Relaxed structures from a DFT study of Si on In's site at the P core of the 30° Shockley partial in InP (F-43m)

They can include metastable forms and reference structures, such as a clean host or a free molecule. Learned potentials proposed many of the starting structures, and made any amorphous part.

The defect in the dipole's cell (In287P288Si, charge +1), relaxed in r2SCAN:
576
Lattice="22.3452 -20.4671 0.9988 21.172 20.4671 -0.9253 0 0 16.707" pbc="T T T"
P 13.013 9.778 -0.4
In 27.546 7.243 -0.251
P 27.523 9.795 -0.254
In 15.439 10.621 -0.273
In 29.918 10.664 -0.342
P 15.473 13.189 -0.252
P 17.895 6.385 -0.222
P 25.148 6.381 -0.186
In 20.31 7.229 -0.186
P 20.295 9.787 -0.206
In 22.708 10.64 -0.202
P 22.729 13.197 -0.169
In 17.9 14.036 -0.174
In 25.139 14.059 -0.206
P 22.811 2.969 -0.097
In 17.95 3.828 -0.149
In 25.208 3.828 -0.124
P 17.974 16.599 -0.081
P 25.228 16.61 -0.149
In 20.407 17.466 -0.059
In 15.732 0.43 0.014
In 22.944 0.417 0.043
P 13.357 -0.424 0.106
P 11.018 -3.828 0.237
In 13.441 -2.961 0.212
In 20.691 -2.981 0.176
In 27.999 -3 0.25
P 30.529 -7.245 0.401
In 11.127 -6.393 0.407
P 32.969 -3.761 0.378
In 32.948 -6.358 0.492
P 8.743 -7.262 0.621
In 6.467 -2.957 0.737
In 35.421 -3.024 0.81
P 6.505 -0.423 0.971
In 4.146 0.439 0.964
P 42.934 -0.441 1.117
P 35.719 -0.456 1.184
In 40.552 0.433 1.175
P 4.431 2.985 1.245
In 6.904 3.76 1.325
P 6.938 6.34 1.432
In 35.993 3.94 1.473
P 35.982 6.471 1.544
In 33.554 0.677 1.585
In 9.369 7.176 1.621
P 33.571 3.159 1.697
In 31.149 7.302 1.713
P 31.135 9.844 1.733
In 11.798 10.646 1.671
P 9.797 -0.532 1.781
P 11.889 2.922 1.752
P 14.248 6.379 1.772
P 28.764 6.409 1.836
P 16.662 9.787 1.826
In 26.31 10.634 1.842
In 14.288 3.815 1.859
In 28.794 3.86 1.881
P 21.522 6.374 1.909
In 16.668 7.224 1.856
In 23.928 7.226 1.9
P 23.905 9.78 1.886
In 19.082 10.632 1.881
P 19.11 13.194 1.913
P 26.309 13.184 1.876
In 21.529 14.05 1.928
P 19.173 2.973 1.959
P 26.421 2.97 1.971
In 21.582 3.819 1.977
P 21.612 16.608 2.012
In 24.04 17.478 1.972
P 16.895 -0.421 2.15
P 24.19 -0.443 2.129
P 31.391 -0.436 2.098
In 19.303 0.421 2.122
In 26.583 0.419 2.106
In 12.069 0.382 2.186
P 19.534 -17.477 2.288
In 21.953 -16.615 2.25
P 22.012 -14.057 2.336
In 24.434 -13.21 2.349
In 21.997 -6.389 2.342
P 14.61 -3.814 2.338
P 21.926 -3.835 2.266
In 17.027 -2.971 2.266
In 24.339 -2.997 2.281
In 17.224 -13.168 2.386
P 17.207 -10.621 2.418
P 24.452 -10.649 2.378
In 19.62 -9.781 2.373
In 26.878 -9.818 2.427
P 26.867 -7.251 2.395
P 19.585 -7.228 2.353
In 14.727 -6.364 2.418
P 29.253 -3.835 2.373
In 31.682 -2.998 2.429
In 12.354 -9.735 2.529
P 12.309 -7.172 2.534
In 29.289 -6.408 2.471
In 9.899 -2.919 2.483
P 31.731 -10.706 2.57
P 34.166 -7.235 2.609
In 7.536 -6.432 2.726
In 36.601 -6.422 2.826
P 7.568 -3.9 2.801
P 36.654 -3.846 2.91
In 39.106 -3.014 3.006
P 3.005 -0.43 3.083
In 0.615 0.431 3.149
In 7.885 0.406 3.073
P 39.294 -0.449 3.23
In 36.942 0.483 3.301
P 8.114 2.949 3.459
P 37.108 3.023 3.555
In 34.775 7.311 3.642
P 10.587 6.311 3.744
In 10.574 3.723 3.766
In 32.325 3.956 3.803
P 32.363 6.482 3.793
In 13.002 7.203 3.842
P 13.012 9.782 3.782
In 29.922 10.665 3.834
In 27.542 7.247 3.927
P 27.523 9.796 3.922
In 15.436 10.63 3.904
P 15.466 13.201 3.925
P 15.527 2.97 3.979
P 29.991 3.007 3.986
In 17.946 3.816 4.035
In 25.201 3.827 4.05
P 17.889 6.375 3.957
P 25.147 6.38 3.987
In 20.305 7.221 3.993
P 20.29 9.78 3.972
In 22.702 10.633 3.978
P 22.719 13.191 4.012
In 17.896 14.04 4
In 25.128 14.052 3.979
P 22.808 2.966 4.072
P 17.963 16.604 4.091
P 25.189 16.609 4.064
In 20.398 17.464 4.107
P 27.786 -0.455 4.219
P 20.563 -0.438 4.194
In 15.649 0.422 4.231
In 22.957 0.414 4.193
In 30.14 0.471 4.161
P 23.144 -17.477 4.333
In 25.575 -16.624 4.337
P 18.276 -3.831 4.347
In 20.685 -2.989 4.335
In 18.359 -16.6 4.387
P 25.637 -14.064 4.438
In 20.814 -13.197 4.429
P 23.213 -7.24 4.438
In 18.361 -6.382 4.434
P 25.572 -3.848 4.388
In 27.991 -3.01 4.437
P 13.228 -0.425 4.361
P 18.397 -14.046 4.466
In 28.072 -13.239 4.505
P 28.095 -10.669 4.526
P 20.819 -10.64 4.459
In 15.993 -9.776 4.508
In 23.237 -9.798 4.462
P 15.953 -7.228 4.488
In 25.634 -6.409 4.471
In 13.446 -2.968 4.463
P 13.58 -10.613 4.585
In 30.521 -9.825 4.639
P 30.528 -7.243 4.582
P 32.974 -3.771 4.579
In 32.951 -6.369 4.677
In 11.107 -6.331 4.654
P 11.035 -3.763 4.657
P 8.736 -7.26 4.8
In 6.431 -3.003 4.924
In 35.424 -3.012 5
P 6.651 -0.45 5.138
In 4.247 0.434 5.173
P 42.877 -0.44 5.273
In 40.492 0.436 5.34
P 35.69 -0.44 5.366
P 4.435 2.989 5.431
In 6.876 3.831 5.517
P 6.929 6.39 5.617
In 35.981 3.943 5.672
P 35.97 6.478 5.724
In 9.367 7.196 5.802
In 33.531 0.679 5.887
P 11.834 2.881 5.94
P 33.558 3.163 5.891
In 31.137 7.297 5.895
P 31.133 9.833 5.905
In 11.8 10.654 5.852
In 14.265 3.784 6.04
P 14.231 6.353 5.954
P 28.753 6.404 6.012
In 16.655 7.21 6.032
P 16.652 9.775 6
In 26.309 10.626 6.021
P 19.192 2.974 6.133
P 26.404 2.964 6.145
In 28.775 3.858 6.078
P 21.528 6.374 6.086
In 23.934 7.223 6.078
P 23.904 9.776 6.063
In 19.073 10.624 6.057
P 19.099 13.185 6.087
P 26.302 13.175 6.06
In 21.516 14.042 6.106
In 21.598 3.82 6.155
P 21.577 16.601 6.19
In 23.99 17.478 6.164
P 24.156 -0.453 6.298
P 16.976 -0.436 6.27
P 31.361 -0.449 6.283
In 19.364 0.424 6.269
In 26.539 0.413 6.281
In 21.943 -16.615 6.425
P 21.908 -3.839 6.438
In 17.087 -2.986 6.444
P 19.52 -17.477 6.466
P 22.006 -14.057 6.511
In 24.429 -13.208 6.524
In 19.612 -9.783 6.548
P 19.573 -7.23 6.526
In 21.988 -6.393 6.517
P 14.696 -3.855 6.515
In 24.323 -3.005 6.456
In 17.216 -13.168 6.565
P 17.197 -10.62 6.592
P 24.448 -10.649 6.553
In 26.875 -9.82 6.608
P 26.862 -7.254 6.573
In 14.752 -6.402 6.589
P 29.244 -3.839 6.557
In 31.674 -3.009 6.629
In 12.095 0.387 6.551
In 12.372 -9.806 6.69
P 12.353 -7.264 6.68
In 29.285 -6.412 6.654
P 31.732 -10.692 6.75
P 34.168 -7.232 6.794
In 7.531 -6.448 6.909
In 9.937 -3.099 6.927
In 36.599 -6.404 7.008
P 7.537 -3.909 7.009
P 36.647 -3.83 7.103
In 39.102 -3.006 7.186
P 2.971 -0.428 7.22
In 0.586 0.436 7.284
In 7.666 0.438 7.327
P 39.267 -0.442 7.411
In 36.898 0.469 7.54
P 8.087 2.961 7.622
P 37.094 3.018 7.745
P 9.929 -0.635 7.787
In 34.766 7.301 7.84
P 10.577 6.313 7.921
In 10.563 3.728 7.965
In 32.319 3.953 8.013
P 32.351 6.483 7.967
In 12.997 7.202 8.021
P 13.01 9.78 7.959
In 29.912 10.642 8.009
P 15.559 2.972 8.147
P 17.898 6.385 8.132
In 27.543 7.23 8.115
P 20.288 9.782 8.149
P 27.516 9.779 8.101
In 15.435 10.627 8.079
P 15.469 13.196 8.096
P 29.98 2.999 8.156
In 17.968 3.831 8.205
In 25.208 3.819 8.239
P 25.145 6.372 8.168
In 20.313 7.226 8.169
In 22.7 10.63 8.155
P 22.707 13.185 8.191
In 17.897 14.038 8.177
In 25.113 14.041 8.157
P 25.143 16.592 8.245
In 30.092 0.458 8.33
P 22.813 2.963 8.255
P 17.969 16.6 8.264
In 20.399 17.467 8.297
P 27.735 -0.458 8.378
P 20.561 -0.436 8.383
In 15.859 0.436 8.373
In 22.957 0.411 8.382
P 23.132 -17.475 8.506
In 25.562 -16.618 8.517
P 18.285 -3.834 8.549
In 20.693 -2.988 8.523
P 13.525 -0.488 8.47
In 18.34 -16.604 8.568
P 25.631 -14.059 8.614
P 18.391 -14.048 8.642
In 20.808 -13.2 8.605
P 20.814 -10.643 8.633
In 23.233 -9.802 8.639
P 23.206 -7.244 8.612
In 18.364 -6.387 8.617
In 25.627 -6.415 8.649
P 25.56 -3.855 8.561
In 13.541 -3.039 8.637
In 27.975 -3.006 8.616
In 28.063 -13.231 8.702
P 28.091 -10.663 8.712
In 15.99 -9.786 8.693
P 15.957 -7.237 8.679
P 13.577 -10.621 8.783
In 30.52 -9.823 8.822
P 30.528 -7.243 8.763
In 11.176 -6.551 8.825
P 32.981 -3.767 8.762
In 32.949 -6.357 8.858
P 11.217 -4.041 8.892
P 8.744 -7.289 8.973
In 6.363 -3 9.104
In 35.425 -2.937 9.192
P 6.398 -0.45 9.324
P 42.907 -0.438 9.441
In 4.063 0.459 9.372
In 40.524 0.432 9.493
P 35.589 -0.386 9.572
P 4.407 2.997 9.614
In 6.87 3.804 9.711
P 6.925 6.368 9.804
In 35.926 3.906 9.864
P 35.971 6.449 9.905
P 9.975 -0.64 10.041
In 9.364 7.183 9.989
In 11.796 10.65 10.031
P 11.898 2.912 10.088
P 33.522 3.13 10.054
P 14.249 6.375 10.126
In 31.137 7.298 10.072
P 31.135 9.833 10.083
In 14.306 3.814 10.206
P 28.76 6.388 10.196
In 16.669 7.224 10.209
P 16.659 9.786 10.176
P 23.91 9.781 10.24
In 19.079 10.631 10.236
In 26.315 10.634 10.197
P 26.316 13.185 10.229
P 19.192 2.975 10.314
P 26.422 2.964 10.333
In 21.598 3.823 10.335
In 28.809 3.835 10.279
P 21.53 6.378 10.265
In 23.937 7.226 10.257
P 19.102 13.192 10.268
In 21.519 14.047 10.289
P 31.258 -0.464 10.39
P 21.589 16.604 10.381
In 24.01 17.474 10.371
P 16.999 -0.436 10.496
P 24.166 -0.449 10.487
In 12.261 0.395 10.479
In 19.383 0.425 10.477
In 26.553 0.412 10.471
P 19.519 -17.479 10.638
In 21.936 -16.615 10.603
P 21.92 -3.84 10.619
In 17.089 -2.987 10.648
In 24.331 -3.002 10.636
P 22.003 -14.057 10.688
In 17.208 -13.18 10.745
In 24.425 -13.212 10.706
P 24.442 -10.652 10.732
In 19.613 -9.788 10.726
P 19.58 -7.235 10.706
In 21.992 -6.395 10.696
P 29.224 -3.855 10.73
In 33.498 0.663 10.685
P 17.201 -10.631 10.772
In 26.869 -9.826 10.794
P 26.853 -7.262 10.753
In 14.763 -6.409 10.785
In 29.273 -6.418 10.83
P 14.692 -3.862 10.757
In 31.639 -2.976 10.775
P 31.729 -10.702 10.93
In 12.381 -9.822 10.909
P 12.37 -7.282 10.936
In 9.967 -3.088 10.913
P 34.167 -7.234 10.97
In 7.545 -6.43 11.07
P 7.566 -3.885 11.146
In 36.601 -6.412 11.176
P 36.664 -3.844 11.257
In 7.814 0.367 11.316
In 39.114 -3.013 11.359
P 2.923 -0.436 11.452
In 0.552 0.439 11.496
P 39.35 -0.459 11.572
In 36.971 0.386 11.651
P 8.147 2.895 11.774
P 37.097 2.965 11.906
In 34.777 7.288 12.013
In 10.602 3.694 12.133
P 10.588 6.288 12.093
P 13.011 9.773 12.136
In 32.376 3.996 12.174
P 32.351 6.518 12.155
In 13 7.194 12.198
In 29.922 10.646 12.185
P 15.543 2.966 12.326
P 30.041 2.967 12.343
P 17.896 6.381 12.309
P 25.152 6.378 12.345
In 20.312 7.228 12.347
In 27.55 7.239 12.287
P 20.297 9.787 12.326
P 27.524 9.79 12.277
In 15.434 10.623 12.256
In 22.711 10.643 12.332
P 15.465 13.191 12.272
In 25.144 14.069 12.33
P 22.817 2.969 12.434
In 17.957 3.823 12.385
In 25.213 3.824 12.414
P 22.733 13.202 12.366
In 17.892 14.034 12.358
P 17.959 16.595 12.45
P 25.248 16.622 12.429
In 15.75 0.42 12.546
In 30.122 0.392 12.522
In 20.385 17.463 12.475
P 13.364 -0.454 12.62
P 27.741 -0.459 12.586
P 20.581 -0.433 12.58
In 22.973 0.417 12.572
P 23.127 -17.473 12.686
In 18.321 -16.617 12.737
In 25.559 -16.616 12.709
P 25.558 -3.854 12.745
P 18.314 -3.836 12.73
In 20.714 -2.985 12.704
P 18.391 -14.058 12.819
P 25.63 -14.058 12.796
In 20.804 -13.203 12.783
P 20.813 -10.645 12.814
In 23.23 -9.802 12.818
P 23.206 -7.244 12.793
In 18.38 -6.388 12.799
In 25.626 -6.413 12.828
In 13.464 -2.993 12.835
In 27.973 -3.007 12.791
In 28.071 -13.251 12.896
P 28.096 -10.677 12.892
In 16.006 -9.788 12.874
P 15.978 -7.242 12.865
P 30.533 -7.241 12.934
P 32.988 -3.743 12.912
P 13.603 -10.642 12.975
In 30.52 -9.822 12.999
In 11.142 -6.441 13.021
In 32.95 -6.337 13.025
P 8.746 -7.28 13.137
P 11.032 -3.875 13.144
In 6.487 -2.923 13.269
In 35.458 -2.987 13.354
P 6.617 -0.391 13.47
In 4.221 0.428 13.502
In 33.595 0.657 13.495
P 42.881 -0.444 13.643
In 40.506 0.432 13.695
P 35.838 -0.475 13.787
P 4.438 2.981 13.781
In 6.918 3.718 13.887
In 35.961 3.918 14.008
P 6.945 6.31 13.976
P 35.985 6.459 14.086
P 33.578 3.106 14.227
In 9.367 7.171 14.155
In 11.794 10.649 14.202
P 11.847 2.827 14.28
P 14.232 6.337 14.302
In 31.138 7.307 14.258
P 31.135 9.843 14.269
P 9.841 -0.926 14.412
In 14.257 3.761 14.387
In 28.813 3.838 14.404
P 21.537 6.386 14.44
P 28.762 6.393 14.369
In 16.652 7.205 14.384
In 23.944 7.241 14.43
P 16.654 9.772 14.353
P 23.927 9.8 14.416
In 19.075 10.624 14.411
In 26.334 10.665 14.372
P 19.104 13.186 14.442
P 26.356 13.226 14.403
P 19.192 2.981 14.49
P 26.427 2.968 14.508
In 21.598 3.829 14.509
In 21.522 14.046 14.459
P 21.593 16.604 14.544
In 24.01 17.482 14.509
P 31.494 -0.381 14.602
In 19.352 0.43 14.644
P 16.959 -0.426 14.653
P 24.169 -0.445 14.683
In 12.062 0.27 14.707
In 26.557 0.417 14.662
P 19.516 -17.478 14.811
In 21.933 -16.612 14.779
P 21.921 -3.835 14.81
In 17.097 -2.974 14.803
In 24.334 -2.998 14.819
P 22.004 -14.055 14.865
In 17.219 -13.173 14.92
In 24.425 -13.205 14.883
P 24.448 -10.645 14.908
In 19.618 -9.783 14.909
P 19.583 -7.23 14.894
P 26.868 -7.249 14.926
In 21.995 -6.39 14.879
P 14.706 -3.845 14.887
P 29.259 -3.829 14.897
In 31.674 -2.924 14.931
P 17.208 -10.625 14.959
In 26.876 -9.816 14.965
In 14.764 -6.394 14.95
In 29.29 -6.399 14.999
Si 9.953 -3.059 15.046
P 31.73 -10.711 15.101
In 12.38 -9.815 15.065
P 12.374 -7.276 15.071
P 34.164 -7.234 15.138
In 7.597 -6.396 15.243
P 7.79 -3.821 15.298
In 36.603 -6.43 15.359
P 36.667 -3.865 15.446
In 39.11 -3.01 15.545
P 2.967 -0.428 15.567
In 7.995 0.252 15.722
In 0.588 0.439 15.65
P 39.349 -0.455 15.794
In 36.995 0.465 15.848
P 8.169 2.844 15.984
P 37.12 3.012 16.081
In 34.773 7.311 16.18
In 10.597 3.707 16.314
In 32.359 3.944 16.29
P 10.591 6.297 16.266
P 32.366 6.479 16.325
In 13.002 7.199 16.368
P 15.54 2.975 16.503
P 30.015 3.005 16.513
In 30.188 0.46 16.629
P 27.817 -0.445 16.747
P 20.542 -0.429 16.759
P 23.138 -17.472 16.855
In 18.358 -16.603 16.918
In 25.573 -16.621 16.866
P 18.283 -3.824 16.911
P 25.581 -3.843 16.919
P 25.636 -14.061 16.965
P 18.403 -14.048 16.997
In 28.078 -13.254 17.043
In 20.816 -13.197 16.962
P 20.824 -10.64 16.992
In 15.994 -9.773 17.049
In 23.24 -9.797 16.994
P 15.957 -7.222 17.047
P 23.219 -7.238 16.97
In 18.365 -6.377 16.977
In 25.639 -6.404 17.001
P 28.097 -10.679 17.058
P 13.583 -10.61 17.156
In 30.521 -9.828 17.169
